Relaxed point defects in LuNbO4 (C2/c)

Each is one defect in a periodic cell, named by the atoms that it adds and removes. Nearby atoms may have rearranged, and its site needn't be the most stable one. Unless it was free, the lattice is the bulk crystal's, which may come from another functional.

N in place of one O atom (Lu10NNb10O39, charge +3), loosely relaxed in r2SCAN:
60
Lattice="7.122 5.4167 3.7573 7.122 -5.4167 3.7573 3.2912 5.4167 -7.4855" pbc="T T T"
O 4.138 5.038 -6.334
O 5.787 3.056 -4.894
Lu 7.792 4.027 -4.828
O 6.234 5.74 -4.742
Nb 4.301 4.179 -4.599
O 2.808 3.074 -4.37
O 11.038 7.683 -3.041
Lu 9.685 1.261 -2.853
O 7.66 2.305 -2.852
O 11.435 5.036 -2.939
Nb 5.963 1.135 -2.756
Nb 9.632 6.481 -2.725
O 7.98 4.517 -2.593
O 4.611 2.372 -2.494
O 11.571 2.311 -2.399
O 8.079 7.459 -2.424
N 8.48 3.239 -2.167
O 6.282 0.359 -1.062
Lu 7.885 -1.402 -0.951
Nb 14.939 4.217 -0.96
O 9.69 5.52 -0.971
Lu 4.254 4.067 -0.912
Lu 11.496 4.084 -0.922
O 9.479 0.373 -0.801
O 6.212 5.756 -0.787
O 13.041 5.761 -0.773
O 2.542 0.36 -0.716
O 13.461 3.106 -0.574
Nb 7.631 4.297 -0.559
O 6.218 3.124 -0.527
O 11.043 2.397 0.499
O 4.087 2.393 0.718
O 4.586 -0.285 0.788
O 11.55 -0.274 0.844
O 15.097 5.01 0.794
Nb 9.63 1.215 0.915
Lu 13.076 1.487 0.937
O 8.246 2.543 0.895
Nb 2.677 1.214 1.022
Lu 6.148 1.416 0.974
Lu 9.671 6.819 0.985
O 7.794 -0.248 1.083
O 8.065 5.193 1.056
O 11.394 5.165 1.113
O 9.414 -2.303 2.5
O 6.004 3.091 2.516
O 12.923 3.138 2.459
O 9.805 0.392 2.665
Nb 7.938 -1.186 2.783
O 6.518 -2.428 2.942
Lu 8 4.014 2.938
Nb 11.46 4.244 2.85
O 6.083 0.296 3
O 9.996 3.088 3.075
O 14.775 2.357 4.342
Lu 9.799 1.394 4.685
O 11.47 -0.261 4.81
Nb 13.317 1.286 4.782
O 11.801 2.39 4.892
O 13.436 0.328 6.454

N in place of one O atom (Lu10NNb10O39, atomic moments summing to 0.7 μB), loosely relaxed in r2SCAN:
60
Lattice="7.122 5.4167 3.7573 7.122 -5.4167 3.7573 3.2912 5.4167 -7.4855" pbc="T T T"
O 4.071 5.066 -6.405
O 5.716 3.09 -4.989
O 6.15 5.741 -4.804
Lu 7.758 4.02 -4.66
Nb 4.249 4.211 -4.672
O 2.781 3.086 -4.374
O 7.526 2.306 -3.129
O 11.035 7.731 -3.123
O 11.465 5.075 -2.937
Nb 6.055 1.197 -2.801
Lu 9.575 1.355 -2.805
Nb 9.57 6.607 -2.787
O 7.686 5.061 -2.624
O 4.586 2.325 -2.494
O 11.627 2.312 -2.487
O 8.098 7.724 -2.47
N 9.337 3.046 -1.209
O 6.252 0.34 -1.073
O 9.779 5.755 -1.064
Lu 7.858 -1.393 -0.924
Lu 4.343 4.029 -0.927
Lu 11.409 4.031 -0.914
Nb 7.84 4.222 -0.886
Nb 14.891 4.223 -0.916
O 2.47 0.335 -0.791
O 9.493 0.311 -0.779
O 13.002 5.756 -0.769
O 6.354 3.108 -0.594
O 13.432 3.09 -0.591
O 4.118 2.315 0.626
O 11.142 2.313 0.625
O 4.555 -0.338 0.8
O 11.55 -0.338 0.809
O 8.032 5.116 0.822
O 15.078 5.065 0.819
Nb 2.666 1.176 0.946
Nb 9.683 1.176 0.943
Lu 6.162 1.396 0.938
Lu 9.668 6.81 0.948
Lu 13.187 1.384 0.958
O 7.779 -0.315 1.094
O 11.29 5.083 1.1
O 8.231 2.365 1.176
O 9.433 -2.308 2.49
O 5.945 3.092 2.492
O 12.942 3.103 2.501
O 9.847 0.35 2.678
Nb 7.968 -1.188 2.82
Lu 7.978 4.032 2.817
Nb 11.478 4.227 2.826
O 6.077 0.332 2.971
O 13.042 0.369 2.975
O 10.013 3.096 3.132
O 6.509 -2.321 3.158
O 14.743 2.338 4.394
Nb 13.281 1.2 4.697
Lu 9.785 1.394 4.699
O 11.381 -0.341 4.844
O 11.818 2.328 5.025
O 13.462 0.325 6.422

N in place of one O atom (Lu10NNb10O39, charge +2, atomic moments summing to 0.7 μB), loosely relaxed in r2SCAN:
60
Lattice="7.122 5.4167 3.7573 7.122 -5.4167 3.7573 3.2912 5.4167 -7.4855" pbc="T T T"
O 4.105 5.025 -6.42
O 5.774 3.037 -4.914
O 6.119 5.724 -4.828
Lu 7.776 4.028 -4.687
Nb 4.26 4.128 -4.712
O 2.817 2.972 -4.393
O 11.042 7.722 -3.085
Lu 9.573 1.296 -2.897
O 7.634 2.389 -2.886
O 11.481 5.078 -2.932
Nb 6.097 1.25 -2.793
Nb 9.602 6.545 -2.778
O 7.648 5.079 -2.709
O 4.599 2.324 -2.47
O 8.149 7.69 -2.47
O 11.484 2.3 -2.349
O 6.262 0.351 -1.103
O 9.658 5.464 -1.105
Lu 7.872 -1.41 -0.957
Nb 14.942 4.218 -0.961
O 9.552 0.194 -0.893
Lu 4.269 4.018 -0.918
Lu 11.515 4.087 -0.885
Nb 7.644 4.381 -0.915
O 2.436 0.376 -0.767
O 6.026 5.755 -0.823
O 13.023 5.769 -0.754
O 13.479 3.083 -0.627
O 6.297 3.134 -0.545
N 8.775 2.702 -0.092
O 11.219 2.307 0.58
O 4.057 2.339 0.654
O 4.561 -0.319 0.791
O 11.484 -0.348 0.783
Nb 9.856 1.046 0.802
O 7.985 5.145 0.823
O 15.088 5.062 0.775
Lu 6.072 1.366 0.919
Lu 13.241 1.414 0.908
O 7.821 -0.25 1.043
Nb 2.584 1.218 0.974
Lu 9.669 6.782 0.969
O 8.296 2.427 1.148
O 11.267 5.09 1.102
O 9.393 -2.323 2.503
O 5.996 3.097 2.455
O 12.948 3.097 2.493
O 9.833 0.361 2.657
Nb 7.972 -1.13 2.782
Nb 11.488 4.229 2.823
Lu 7.995 4.062 2.857
O 6.109 0.353 2.958
O 6.527 -2.3 3.135
O 10.01 3.118 3.124
O 14.749 2.353 4.379
Nb 13.294 1.234 4.699
Lu 9.799 1.391 4.661
O 11.43 -0.307 4.817
O 11.829 2.344 5.007
O 13.476 0.345 6.418

N in place of one O atom (Lu24NNb24O95, charge -1), relaxed in r2SCAN:
144
Lattice="0.3238 -5.4167 11.237 -7.0141 10.8335 -0.0117 -7.0141 -10.8335 -0.0117" pbc="T T T"
O -6.399 -3.093 0.608
O -9.903 2.318 0.596
O -2.888 2.316 0.618
O -6.401 7.727 0.577
O -5.967 -5.749 0.783
O -9.478 -0.341 0.769
O -2.482 -0.343 0.774
O -5.968 5.08 0.79
Nb -7.868 -4.218 0.923
Lu -11.38 -4 0.939
Lu -4.357 -4.019 0.935
Nb -11.377 1.185 0.909
Nb -4.357 1.192 0.925
Lu -7.869 1.387 0.923
Nb -7.863 6.615 0.932
Lu -7.847 -9.471 0.954
O -13.199 -0.331 1.018
O -9.758 -5.748 1.075
O -6.258 -0.34 1.066
O -9.758 5.082 1.067
O -5.81 -8.497 1.233
O -9.334 -3.092 1.241
O -2.319 -3.093 1.242
O -5.827 2.32 1.238
O -8.083 -7.716 2.466
O -11.639 -2.277 2.464
O -4.592 -2.313 2.484
O -8.093 3.092 2.477
O -7.663 -5.068 2.65
O -4.178 0.344 2.65
O -11.163 0.375 2.648
O -7.674 5.738 2.651
Lu -6.045 -6.806 2.806
Nb -9.558 -6.612 2.797
Lu -9.6 -1.381 2.793
Lu -2.513 -1.375 2.82
Nb -6.058 -1.191 2.796
Nb -13.146 -1.125 2.821
Lu -6.055 4.023 2.798
Nb -9.553 4.228 2.793
O -11.466 -5.07 2.941
O -4.437 -5.07 2.95
O -7.956 0.346 2.941
N -7.875 -10.546 2.963
O -4.002 -7.723 3.12
O -0.491 -2.392 3.11
O -7.533 -2.309 3.112
O -4.021 3.105 3.108
O -9.8 -3.087 4.349
O -6.247 -8.469 4.369
O -2.775 -3.104 4.36
O -6.284 2.32 4.355
O -2.351 -5.757 4.537
O -9.365 -5.743 4.514
O -5.871 -0.337 4.525
O -5.791 -11.171 4.575
Nb -7.721 -9.643 4.624
Nb -11.268 -4.214 4.664
Nb -4.245 -4.216 4.677
Lu -7.756 -4.014 4.662
Nb -7.748 1.191 4.669
Lu -11.257 1.404 4.671
Lu -4.226 1.391 4.672
Lu -7.753 6.797 4.671
O -6.136 -5.737 4.817
O -2.71 -0.369 4.84
O -9.641 -0.333 4.819
O -6.144 5.073 4.817
O -9.229 -8.513 4.962
O -12.735 -3.107 5.01
O -5.714 -3.087 4.987
O -9.209 2.325 4.99
O -4.462 -7.729 6.249
O -7.985 -2.315 6.225
O -0.98 -2.341 6.242
O -4.48 3.098 6.231
O -7.589 -10.536 6.398
O -11.064 -5.08 6.384
O -4.049 -5.074 6.401
O -7.557 0.342 6.402
Lu -9.447 -6.824 6.515
Nb -5.946 -6.617 6.53
Lu -5.939 -1.383 6.545
Nb -9.452 -1.186 6.543
Nb -5.943 4.224 6.547
Lu -5.961 -12.216 6.558
Lu -2.43 -6.803 6.555
Nb -2.431 -1.187 6.553
O -7.84 -5.077 6.674
O -11.334 0.345 6.7
O -4.348 0.348 6.708
O -7.836 5.751 6.696
O -7.411 -7.737 6.866
O -10.918 -2.312 6.857
O -3.906 -2.317 6.875
O -7.408 3.097 6.865
O -9.686 -8.517 8.091
O -13.192 -3.099 8.097
O -6.183 -3.099 8.097
O -9.679 2.322 8.101
O -5.757 -5.76 8.26
O -9.251 -0.339 8.274
O -2.265 -0.34 8.297
O -5.747 5.081 8.27
Nb -4.134 -9.636 8.433
Lu -7.651 -9.461 8.395
Nb -7.647 -4.231 8.403
Nb -0.634 -4.222 8.433
Lu -11.148 -4.027 8.398
Lu -4.142 -4.024 8.417
Nb -4.137 1.191 8.433
Lu -7.642 1.39 8.422
O -9.529 -5.761 8.54
O -6.029 -11.171 8.574
O -2.531 -5.751 8.567
O -6.036 -0.341 8.572
O -5.61 -8.519 8.736
O -9.108 -3.099 8.726
O -5.606 2.32 8.736
O -2.101 -3.098 8.751
O -7.882 -7.738 9.965
O -11.382 -2.315 9.957
O -4.374 -2.318 9.979
O -7.879 3.103 9.966
O -7.454 -5.077 10.135
O -3.937 -10.493 10.156
O -0.442 -5.082 10.152
O -3.953 0.343 10.165
Nb -5.838 -12.029 10.299
Lu -5.845 -6.807 10.283
Nb -9.345 -6.605 10.273
Nb -2.338 -6.612 10.291
Lu -9.344 -1.391 10.29
Lu -2.333 -1.388 10.31
Nb -5.838 -1.188 10.3
Lu -5.83 4.035 10.289
O -7.735 -10.492 10.436
O -11.211 -5.072 10.399
O -4.236 -5.078 10.431
O -7.733 0.341 10.44
O -7.305 -13.148 10.607
O -10.808 -7.736 10.59
O -3.807 -7.739 10.604
O -7.304 -2.318 10.605

N in place of one O atom (Lu24NNb24O95, charge +1), loosely relaxed in r2SCAN:
144
Lattice="0.3238 -5.4167 11.237 -7.0141 10.8335 -0.0117 -7.0141 -10.8335 -0.0117" pbc="T T T"
O -6.408 -3.077 0.585
O -9.915 2.33 0.598
O -2.895 2.338 0.618
O -6.427 7.761 0.617
O -5.976 -5.712 0.769
O -9.481 -0.322 0.769
O -5.988 5.106 0.782
Lu -7.825 -9.371 0.93
Nb -7.883 -4.189 0.925
Lu -11.396 -3.986 0.925
Lu -4.364 -4.009 0.924
O -2.382 -0.304 0.896
Nb -11.387 1.2 0.898
Lu -7.877 1.409 0.92
Nb -7.875 6.623 0.916
Nb -4.366 1.233 0.964
O -5.789 -8.417 1.134
O -9.797 -5.701 1.064
O -13.244 -0.286 1.063
O -6.257 -0.322 1.067
O -9.767 5.091 1.075
O -9.34 -3.048 1.204
O -5.848 2.337 1.241
O -2.327 -3.085 1.289
O -8.128 -7.605 2.394
O -11.608 -2.281 2.447
O -4.645 -2.333 2.501
O -8.125 3.136 2.466
O -7.674 -5.018 2.648
O -11.154 0.38 2.632
Lu -6.077 -6.764 2.715
O -4.184 0.331 2.681
O -7.666 5.829 2.665
Nb -9.624 -6.565 2.788
Lu -9.588 -1.381 2.792
Lu -2.665 -1.436 2.817
Nb -6.107 -1.173 2.793
Lu -6.097 4.06 2.801
Nb -9.608 4.23 2.803
O -11.478 -5.057 2.946
O -4.458 -5.06 2.944
Nb -13.028 -1.086 2.879
O -7.938 0.35 2.932
O -4.066 -7.718 3.148
O -7.548 -2.314 3.12
O -4.069 3.112 3.066
N -7.215 -9.957 3.205
O -0.569 -2.061 3.207
O -6.396 -8.902 3.87
O -9.816 -3.079 4.349
O -6.326 2.328 4.343
O -2.821 -3.061 4.399
O -9.397 -5.718 4.522
O -2.395 -5.726 4.536
O -5.88 -0.354 4.536
O -12.543 -0.488 4.639
Nb -11.278 -4.209 4.671
Nb -4.264 -4.24 4.678
Lu -7.786 -4.03 4.674
Nb -7.776 1.18 4.683
Lu -11.208 1.322 4.666
Lu -4.337 1.418 4.659
Lu -7.784 6.832 4.685
O -6.166 -5.835 4.776
O -9.582 -0.319 4.821
O -2.422 -0.208 4.775
O -6.181 5.077 4.825
O -9.408 -8.387 4.943
Nb -7.929 -9.504 5.013
O -12.772 -3.133 4.992
O -5.741 -3.148 5.016
O -9.22 2.34 4.975
O -4.556 -7.772 6.113
O -7.997 -2.335 6.236
O -0.996 -2.322 6.265
O -4.541 3.092 6.269
O -11.091 -5.085 6.397
O -4.128 -5.125 6.414
O -7.548 0.344 6.413
O -7.534 -10.573 6.53
O -7.387 -7.916 6.497
Lu -9.515 -6.774 6.539
Nb -5.955 -6.602 6.528
Lu -5.924 -12.259 6.583
Lu -2.473 -6.808 6.556
Lu -5.959 -1.403 6.554
Nb -9.455 -1.19 6.563
Nb -2.448 -1.189 6.56
O -4.282 0.316 6.648
Nb -5.994 4.241 6.556
O -7.807 -5.159 6.689
O -11.294 0.326 6.728
O -7.89 5.765 6.687
O -10.908 -2.343 6.849
O -3.905 -2.332 6.848
O -7.453 3.11 6.873
O -9.656 -8.543 8.042
O -13.207 -3.109 8.106
O -6.181 -3.118 8.09
O -9.714 2.326 8.069
O -5.775 -5.79 8.276
O -2.275 -0.377 8.288
O -9.239 -0.346 8.283
O -5.797 5.09 8.286
Nb -4.147 -9.633 8.444
Nb -7.654 -4.236 8.414
Nb -0.658 -4.225 8.435
Lu -11.162 -4.032 8.41
Lu -4.15 -4.031 8.442
Nb -4.152 1.201 8.398
Lu -7.657 1.405 8.419
Lu -7.639 -9.463 8.499
O -6.013 -0.325 8.544
O -6.01 -11.16 8.605
O -9.533 -5.754 8.553
O -2.534 -5.763 8.596
O -5.629 -8.481 8.678
O -9.109 -3.105 8.724
O -5.614 2.321 8.736
O -2.124 -3.104 8.755
O -7.88 -7.712 9.939
O -11.368 -2.302 9.925
O -4.391 -2.305 9.978
O -7.907 3.112 9.99
O -7.444 -5.061 10.142
O -3.958 0.37 10.132
O -3.927 -10.473 10.164
O -0.473 -5.065 10.177
Nb -5.828 -12.044 10.307
Lu -5.832 -6.792 10.299
Nb -9.361 -6.601 10.293
Lu -9.337 -1.383 10.294
Lu -2.357 -1.379 10.317
Nb -5.848 -1.164 10.29
Lu -5.856 4.052 10.321
O -7.756 -10.494 10.447
Nb -2.311 -6.553 10.358
O -11.224 -5.079 10.408
O -7.731 0.345 10.426
O -4.198 -5.056 10.478
O -7.325 -13.143 10.589
O -10.825 -7.73 10.57
O -3.784 -7.697 10.633
O -7.304 -2.304 10.598

Sn in place of one Lu atom (Lu23Nb24O96Sn, charge +1), relaxed in r2SCAN:
144
Lattice="0.3238 -5.4167 11.237 -7.0141 10.8335 -0.0117 -7.0141 -10.8335 -0.0117" pbc="T T T"
O -6.399 -3.11 0.612
O -2.775 2.228 0.606
O -9.92 2.318 0.606
O -6.398 7.734 0.616
O -5.962 -5.778 0.785
O -9.489 -0.333 0.776
O -2.409 -0.338 0.794
O -5.972 5.072 0.78
Sn -7.864 -9.437 0.922
Nb -7.864 -4.236 0.924
Lu -11.373 -4.04 0.914
Lu -4.357 -4.041 0.934
Nb -11.373 1.189 0.91
Nb -4.356 1.189 0.936
Lu -7.865 1.385 0.924
Nb -7.864 6.603 0.922
O -13.316 -0.338 1.05
O -9.768 -5.778 1.062
O -6.239 -0.332 1.073
O -9.755 5.072 1.067
O -9.33 -3.11 1.237
O -2.317 -3.1 1.241
O -5.809 2.318 1.24
O -5.939 -8.605 1.252
O -8.101 -7.759 2.418
O -11.606 -2.322 2.464
O -4.591 -2.325 2.481
O -8.099 3.097 2.472
O -11.19 0.327 2.625
O -4.159 0.33 2.641
O -7.678 -5.095 2.652
O -7.671 5.758 2.655
O -7.978 -10.415 2.834
Lu -6.064 -6.804 2.806
Nb -9.564 -6.613 2.793
Lu -9.561 -1.398 2.793
Lu -2.558 -1.399 2.795
Nb -13.073 -1.2 2.769
Nb -6.06 -1.201 2.8
Lu -6.061 4.032 2.807
Nb -9.57 4.217 2.793
O -11.447 -5.09 2.941
O -7.95 0.331 2.94
O -4.442 -5.086 2.954
O -4.036 -7.755 3.074
O -7.524 -2.329 3.113
O -0.524 -2.297 3.134
O -4.01 3.081 3.088
O -6.306 -8.507 4.344
O -6.289 2.317 4.348
O -9.8 -3.102 4.351
O -2.786 -3.096 4.364
O -5.902 -11.159 4.497
O -9.37 -5.764 4.521
O -2.357 -5.762 4.532
O -5.854 -0.342 4.52
Nb -7.769 -9.627 4.646
Nb -11.266 -4.227 4.668
Nb -4.248 -4.228 4.682
Lu -7.757 -4.03 4.677
Nb -7.76 1.194 4.664
Lu -11.269 1.391 4.652
Lu -4.252 1.391 4.67
Lu -7.761 6.81 4.675
O -6.143 -5.757 4.821
O -9.659 -0.338 4.806
O -2.601 -0.323 4.794
O -6.148 5.08 4.826
O -9.221 -8.497 4.968
O -12.73 -3.091 4.969
O -5.714 -3.1 4.994
O -9.229 2.323 4.973
O -4.484 -7.736 6.221
O -7.989 -2.32 6.229
O -0.973 -2.309 6.235
O -4.486 3.103 6.228
O -7.565 -10.474 6.372
O -11.078 -5.077 6.402
O -4.048 -5.077 6.414
O -7.561 0.338 6.389
Lu -5.949 -12.213 6.528
Lu -9.456 -6.801 6.548
Lu -5.944 -1.393 6.544
Nb -9.458 -1.194 6.534
Nb -2.438 -1.182 6.537
Lu -2.441 -6.805 6.557
Nb -5.946 -6.607 6.553
Nb -5.951 4.231 6.555
O -7.841 -5.076 6.699
O -11.359 0.343 6.671
O -4.323 0.337 6.681
O -7.841 5.774 6.706
O -7.415 -7.731 6.859
O -10.928 -2.317 6.857
O -3.895 -2.316 6.872
O -7.416 3.102 6.856
O -9.688 -8.515 8.091
O -13.201 -3.079 8.099
O -6.171 -3.095 8.114
O -9.691 2.324 8.101
O -5.745 -5.754 8.282
O -9.267 -0.335 8.261
O -2.237 -0.342 8.27
O -5.789 5.091 8.298
Nb -4.143 -9.643 8.414
Lu -7.646 -9.442 8.408
Nb -7.644 -4.219 8.424
Nb -0.622 -4.214 8.445
Lu -11.156 -4.024 8.414
Lu -4.133 -4.027 8.432
Nb -4.138 1.189 8.415
Lu -7.646 1.39 8.407
O -6.041 -11.181 8.561
O -9.55 -5.755 8.567
O -2.487 -5.745 8.595
O -6.025 -0.344 8.566
O -5.606 -8.516 8.735
O -9.117 -3.098 8.737
O -5.603 2.318 8.729
O -2.083 -3.092 8.751
O -7.88 -7.745 9.973
O -11.397 -2.335 9.996
O -4.352 -2.339 10.022
O -7.866 3.119 9.959
O -3.963 -10.506 10.143
O -7.454 -5.084 10.146
O -3.943 0.331 10.142
Nb -5.841 -12.028 10.29
Lu -5.842 -6.814 10.294
Nb -9.344 -6.616 10.286
Nb -2.331 -6.618 10.311
O -0.41 -4.998 10.258
Lu -9.345 -1.384 10.278
Lu -2.324 -1.388 10.288
Nb -5.832 -1.201 10.292
Lu -5.832 4.017 10.297
O -7.727 -10.51 10.431
O -11.246 -5.086 10.442
O -7.733 0.34 10.428
O -4.213 -5.089 10.458
O -10.813 -7.741 10.603
O -3.798 -7.739 10.62
O -7.305 -2.319 10.612
O -7.304 -13.175 10.666

Sn in place of one Lu atom (Lu23Nb24O96Sn, charge -1), relaxed in r2SCAN:
144
Lattice="0.3238 -5.4167 11.237 -7.0141 10.8335 -0.0117 -7.0141 -10.8335 -0.0117" pbc="T T T"
O -6.398 -3.088 0.604
O -9.886 2.302 0.594
O -2.982 2.384 0.637
O -6.393 7.726 0.604
O -5.983 -5.737 0.783
O -9.47 -0.354 0.778
O -2.604 -0.376 0.774
O -5.965 5.072 0.784
Sn -7.865 -9.405 0.92
Nb -7.864 -4.216 0.922
Lu -11.367 -4.023 0.925
Lu -4.363 -4.023 0.923
Nb -11.365 1.163 0.93
Nb -4.364 1.16 0.917
Lu -7.863 1.386 0.924
Nb -7.864 6.607 0.925
O -9.746 -5.739 1.063
O -13.127 -0.373 1.076
O -6.255 -0.354 1.068
O -9.762 5.072 1.065
O -5.731 -8.443 1.212
O -9.331 -3.088 1.241
O -2.321 -3.109 1.257
O -5.839 2.303 1.253
O -11.589 -2.345 2.502
O -4.592 -2.328 2.49
O -8.095 3.089 2.485
O -8.087 -7.698 2.58
O -7.671 5.743 2.646
O -7.665 -5.06 2.651
O -11.143 0.344 2.681
O -4.184 0.337 2.682
Lu -6.045 -6.801 2.799
Nb -9.578 -6.602 2.797
Lu -9.56 -1.392 2.8
Lu -2.546 -1.396 2.807
Nb -13.055 -1.205 2.817
Nb -6.05 -1.188 2.802
Lu -6.054 4.011 2.793
Nb -9.558 4.22 2.792
O -11.464 -5.078 2.935
O -4.441 -5.076 2.942
O -7.943 0.338 2.945
O -7.908 -10.589 3.023
O -4.005 -7.728 3.148
O -0.496 -2.355 3.11
O -7.518 -2.314 3.12
O -4.026 3.106 3.16
O -6.265 -8.531 4.357
O -9.791 -3.097 4.357
O -2.778 -3.102 4.358
O -6.292 2.316 4.365
O -2.356 -5.756 4.531
O -9.379 -5.745 4.527
O -5.876 -0.345 4.541
O -5.81 -11.191 4.558
Nb -7.741 -9.648 4.686
Nb -11.261 -4.224 4.661
Nb -4.25 -4.224 4.667
Lu -7.757 -4.029 4.665
Nb -7.751 1.181 4.677
Lu -11.249 1.382 4.678
Lu -4.252 1.383 4.682
Lu -7.753 6.797 4.661
O -6.143 -5.756 4.813
O -2.662 -0.353 4.837
O -9.631 -0.344 4.824
O -6.141 5.072 4.813
O -9.229 -8.538 5.003
O -12.733 -3.107 4.988
O -5.717 -3.1 4.989
O -9.213 2.314 4.991
O -4.479 -7.738 6.236
O -7.986 -2.324 6.225
O -0.977 -2.328 6.236
O -4.483 3.091 6.238
O -7.559 -10.512 6.408
O -11.07 -5.083 6.384
O -4.064 -5.083 6.388
O -7.561 0.336 6.409
Lu -9.457 -6.815 6.53
Lu -2.44 -6.812 6.54
Nb -5.952 -6.616 6.535
Nb -5.948 4.22 6.542
Lu -5.944 -12.234 6.56
Lu -5.952 -1.392 6.55
Nb -9.449 -1.196 6.55
Nb -2.445 -1.201 6.553
O -7.843 -5.085 6.675
O -11.332 0.333 6.694
O -4.345 0.335 6.703
O -7.846 5.743 6.674
O -7.417 -7.747 6.849
O -10.917 -2.324 6.85
O -3.917 -2.324 6.857
O -7.415 3.094 6.867
O -9.69 -8.519 8.093
O -13.191 -3.121 8.073
O -6.191 -3.104 8.09
O -9.684 2.312 8.086
O -5.77 -5.762 8.258
O -9.255 -0.346 8.277
O -2.256 -0.339 8.277
O -5.737 5.065 8.264
Nb -4.14 -9.64 8.429
Lu -7.651 -9.449 8.416
Nb -7.653 -4.236 8.406
Nb -0.65 -4.232 8.411
Lu -11.155 -4.035 8.403
Lu -4.155 -4.033 8.406
Nb -4.145 1.193 8.424
Lu -7.65 1.384 8.426
O -9.53 -5.762 8.543
O -2.576 -5.77 8.539
O -6.023 -11.161 8.559
O -6.039 -0.34 8.566
O -5.614 -8.515 8.725
O -9.112 -3.102 8.719
O -2.124 -3.111 8.736
O -5.612 2.317 8.741
O -11.376 -2.311 9.923
O -4.386 -2.309 9.945
O -7.887 -7.731 9.961
O -7.894 3.065 9.988
O -0.486 -5.167 10.078
O -7.458 -5.08 10.137
O -3.938 -10.496 10.152
O -3.952 0.342 10.151
Nb -5.825 -12.021 10.289
Lu -5.844 -6.809 10.281
Nb -9.355 -6.606 10.281
Nb -2.35 -6.62 10.269
Lu -9.347 -1.407 10.293
Lu -2.348 -1.382 10.294
Nb -5.846 -1.194 10.293
Lu -5.843 4.023 10.292
O -7.742 -10.475 10.431
O -11.221 -5.08 10.403
O -4.26 -5.076 10.402
O -7.733 0.328 10.441
O -7.32 -13.111 10.508
O -3.815 -7.763 10.581
O -10.813 -7.743 10.595
O -7.307 -2.328 10.599

Sn in place of one Lu atom (Lu23Nb24O96Sn, atomic moments summing to 0.9 μB), loosely relaxed in r2SCAN:
144
Lattice="0.3238 -5.4167 11.237 -7.0141 10.8335 -0.0117 -7.0141 -10.8335 -0.0117" pbc="T T T"
O -6.397 -3.098 0.608
O -9.906 2.311 0.604
O -2.862 2.302 0.621
O -6.396 7.734 0.61
O -5.968 -5.756 0.784
O -9.476 -0.344 0.778
O -2.493 -0.345 0.785
O -5.968 5.075 0.781
Sn -7.863 -9.412 0.923
Nb -7.863 -4.222 0.923
Lu -11.37 -4.03 0.916
Lu -4.358 -4.031 0.932
Nb -11.372 1.173 0.92
Nb -4.355 1.174 0.928
Lu -7.865 1.386 0.925
Nb -7.863 6.608 0.923
O -9.759 -5.755 1.061
O -13.232 -0.345 1.061
O -6.251 -0.342 1.071
O -9.758 5.076 1.067
O -5.851 -8.532 1.238
O -9.331 -3.098 1.238
O -2.317 -3.1 1.248
O -5.821 2.311 1.244
O -8.089 -7.728 2.475
O -11.598 -2.331 2.479
O -4.589 -2.323 2.485
O -8.096 3.094 2.478
O -7.671 -5.077 2.65
O -7.668 5.751 2.649
O -11.17 0.332 2.656
O -4.167 0.333 2.664
Lu -6.057 -6.803 2.802
Nb -9.569 -6.61 2.791
Lu -9.56 -1.394 2.797
Lu -2.552 -1.393 2.799
Nb -13.063 -1.201 2.788
Nb -6.054 -1.193 2.8
Lu -6.055 4.021 2.797
Nb -9.565 4.217 2.791
O -7.949 -10.487 2.914
O -11.455 -5.083 2.937
O -4.441 -5.08 2.95
O -7.949 0.335 2.944
O -4.022 -7.741 3.112
O -7.52 -2.321 3.117
O -0.511 -2.319 3.124
O -4.016 3.094 3.12
O -6.289 -8.517 4.348
O -9.795 -3.1 4.353
O -2.781 -3.098 4.36
O -6.29 2.318 4.356
O -5.865 -11.171 4.526
O -9.372 -5.756 4.521
O -2.355 -5.758 4.53
O -5.863 -0.342 4.53
Nb -7.756 -9.639 4.665
Nb -11.262 -4.225 4.665
Nb -4.248 -4.224 4.675
Lu -7.756 -4.03 4.669
Nb -7.755 1.191 4.671
Lu -11.262 1.39 4.665
Lu -4.251 1.387 4.673
Lu -7.758 6.804 4.666
O -6.142 -5.756 4.818
O -9.648 -0.34 4.816
O -2.626 -0.337 4.816
O -6.143 5.077 4.818
O -9.223 -8.516 4.982
O -12.731 -3.099 4.978
O -5.715 -3.099 4.992
O -9.223 2.319 4.983
O -4.482 -7.736 6.228
O -7.987 -2.322 6.226
O -0.975 -2.32 6.234
O -4.483 3.096 6.23
O -7.561 -10.495 6.392
O -11.073 -5.081 6.392
O -4.052 -5.08 6.402
O -7.562 0.337 6.4
Lu -5.948 -12.225 6.546
Lu -9.455 -6.807 6.537
Lu -2.44 -6.806 6.549
Nb -5.95 -6.61 6.546
Lu -5.948 -1.39 6.547
Nb -9.455 -1.196 6.542
Nb -2.44 -1.193 6.546
Nb -5.95 4.221 6.545
O -7.843 -5.079 6.687
O -11.349 0.337 6.682
O -4.333 0.336 6.692
O -7.842 5.756 6.688
O -7.415 -7.737 6.858
O -10.923 -2.322 6.856
O -3.905 -2.32 6.866
O -7.416 3.096 6.861
O -9.688 -8.516 8.091
O -13.196 -3.099 8.089
O -6.18 -3.098 8.102
O -9.689 2.32 8.094
O -5.755 -5.756 8.27
O -9.263 -0.34 8.269
O -2.245 -0.34 8.274
O -5.765 5.078 8.276
Nb -4.142 -9.641 8.42
Lu -7.648 -9.445 8.413
Nb -7.648 -4.225 8.415
Nb -0.633 -4.223 8.429
Lu -11.156 -4.031 8.412
Lu -4.141 -4.029 8.42
Nb -4.141 1.192 8.419
Lu -7.649 1.388 8.419
O -6.033 -11.172 8.562
O -9.54 -5.758 8.554
O -2.523 -5.754 8.57
O -6.033 -0.341 8.566
O -5.609 -8.515 8.732
O -9.115 -3.1 8.729
O -2.1 -3.101 8.747
O -5.608 2.318 8.735
O -7.883 -7.737 9.967
O -11.387 -2.323 9.964
O -4.367 -2.325 9.984
O -7.878 3.099 9.971
O -3.95 -10.5 10.148
O -7.455 -5.081 10.141
O -3.947 0.335 10.145
O -0.438 -5.07 10.18
Nb -5.835 -12.027 10.292
Lu -5.843 -6.809 10.288
Nb -9.35 -6.609 10.284
Nb -2.341 -6.619 10.296
Lu -9.348 -1.396 10.288
Lu -2.331 -1.387 10.291
Nb -5.839 -1.2 10.293
Lu -5.837 4.024 10.294
O -7.733 -10.493 10.432
O -11.236 -5.084 10.42
O -4.233 -5.084 10.429
O -7.735 0.335 10.435
O -7.314 -13.145 10.609
O -10.814 -7.741 10.598
O -3.806 -7.748 10.606
O -7.307 -2.323 10.606
